Relaxed crystal structures

CsCuSe3 (C2/c), relaxed in r2SCAN+rVV10:
{"group": "C2/c", "cell": {"a": 6.254, "b": 13.278, "c": 7.778, "beta": 117.43}, "sites": [["Cs", "4e", 0, 0.0905, 0.25], ["Cu", "4e", 0, 0.7901, 0.25], ["Se", "4e", 0.5, 0.9364, 0.25], ["Se", "8f", 0.3956, 0.8303, 0.4547]]}

Cs2CuAuSe6 (C2), relaxed in r2SCAN+rVV10:
{"group": "C2", "cell": {"a": 6.355, "b": 13.388, "c": 7.891, "beta": 117.39}, "sites": [["Cs", "2a", 0, 0.105, 0], ["Cs", "2b", 0, 0.9186, 0.5], ["Cu", "2a", 0, 0.815, 0], ["Au", "2b", 0, 0.1969, 0.5], ["Se", "2a", 0.5, 0.957, 0], ["Se", "2b", 0.5, 0.0751, 0.5], ["Se", "4c", 0.3945, 0.8484, 0.1915], ["Se", "4c", 0.5791, 0.1845, 0.2892]]}

Cs2NaCuSe6 (C2), relaxed in r2SCAN+rVV10:
{"group": "C2", "cell": {"a": 6.143, "b": 13.678, "c": 7.834, "beta": 110.61}, "sites": [["Cs", "2a", 0, 0.105, 0], ["Cs", "2b", 0, 0.914, 0.5], ["Cu", "2a", 0, 0.8073, 0], ["Na", "2b", 0, 0.2158, 0.5], ["Se", "2a", 0.5, 0.955, 0], ["Se", "2b", 0.5, 0.0804, 0.5], ["Se", "4c", 0.367, 0.851, 0.1879], ["Se", "4c", 0.558, 0.1841, 0.2658]]}

Tl2Cu2SiSe4 (C2), relaxed in r2SCAN+rVV10:
{"group": "C2", "cell": {"a": 10.315, "b": 7.839, "c": 6.499, "beta": 128.91}, "sites": [["Tl", "2a", 0, 0, 0], ["Tl", "2b", 0, 0.9315, 0.5], ["Cu", "4c", 0.1345, 0.3493, 0.5387], ["Si", "2a", 0, 0.4946, 0], ["Se", "4c", 0.1495, 0.3241, 0.9269], ["Se", "4c", 0.1655, 0.6407, 0.3926]]}

NaBa2CuThSe5 (Cm), relaxed in r2SCAN+rVV10:
{"group": "Cm", "cell": {"a": 14.246, "b": 4.323, "c": 10.572, "beta": 119.58}, "sites": [["Ba", "2a", 0.1753, 0, 0.6926], ["Ba", "2a", 0.8444, 0, 0.2387], ["Cu", "2a", 0.4396, 0, 0.6618], ["Na", "2a", 0.6254, 0, 0.3505], ["Th", "2a", 0.0033, 0, -0.0491], ["Se", "2a", 0.4992, 0, 0.4799], ["Se", "2a", 0.1776, 0, 0.2398], ["Se", "2a", 0.8398, 0, 0.6471], ["Se", "2a", 0.3985, 0, 0.0268], ["Se", "2a", 0.6162, 0, 0.8911]]}

Rb2CuTaSe4 (C2), relaxed in r2SCAN+rVV10:
{"group": "C2", "cell": {"a": 7.513, "b": 12.182, "c": 5.721, "beta": 112.69}, "sites": [["Ta", "2a", 0, 0, 0], ["Cu", "2b", 0, 0.0046, 0.5], ["Rb", "2a", 0, 0.3606, 0], ["Rb", "2b", 0, 0.6447, 0.5], ["Se", "4c", 0.2016, 0.1144, 0.861], ["Se", "4c", 0.2008, 0.8895, 0.3521]]}

CsCuTeSe2 (C2/c), relaxed in r2SCAN+rVV10:
{"group": "C2/c", "cell": {"a": 6.649, "b": 12.637, "c": 8.644, "beta": 122.37}, "sites": [["Cs", "4e", 0, 0.0889, 0.25], ["Cu", "4e", 0, 0.7872, 0.25], ["Te", "4e", 0.5, 0.9399, 0.25], ["Se", "8f", 0.4023, 0.8211, 0.4494]]}

Cs2CuAuSe6 (C2), relaxed in r2SCAN:
{"group": "C2", "cell": {"a": 6.43, "b": 13.674, "c": 8.09, "beta": 117.81}, "sites": [["Cs", "2a", 0, 0.105, 0], ["Cs", "2b", 0, 0.9179, 0.5], ["Cu", "2a", 0, 0.8164, 0], ["Au", "2b", 0, 0.1972, 0.5], ["Se", "2a", 0.5, 0.9503, 0], ["Se", "2b", 0.5, 0.0798, 0.5], ["Se", "4c", 0.3931, 0.8451, 0.1864], ["Se", "4c", 0.5813, 0.1852, 0.2955]]}

Ca2Cu2ThSe5 (C2/m), relaxed in r2SCAN+rVV10:
{"group": "C2/m", "cell": {"a": 13.056, "b": 4.051, "c": 9.657, "beta": 112.72}, "sites": [["Ca", "4i", 0.1597, 0, 0.6729], ["Cu", "4i", 0.4393, 0, 0.7096], ["Th", "2a", 0, 0, 0], ["Se", "2d", 0, 0.5, 0.5], ["Se", "4i", 0.1686, 0, 0.3068], ["Se", "4i", 0.3776, 0, 0.0906]]}
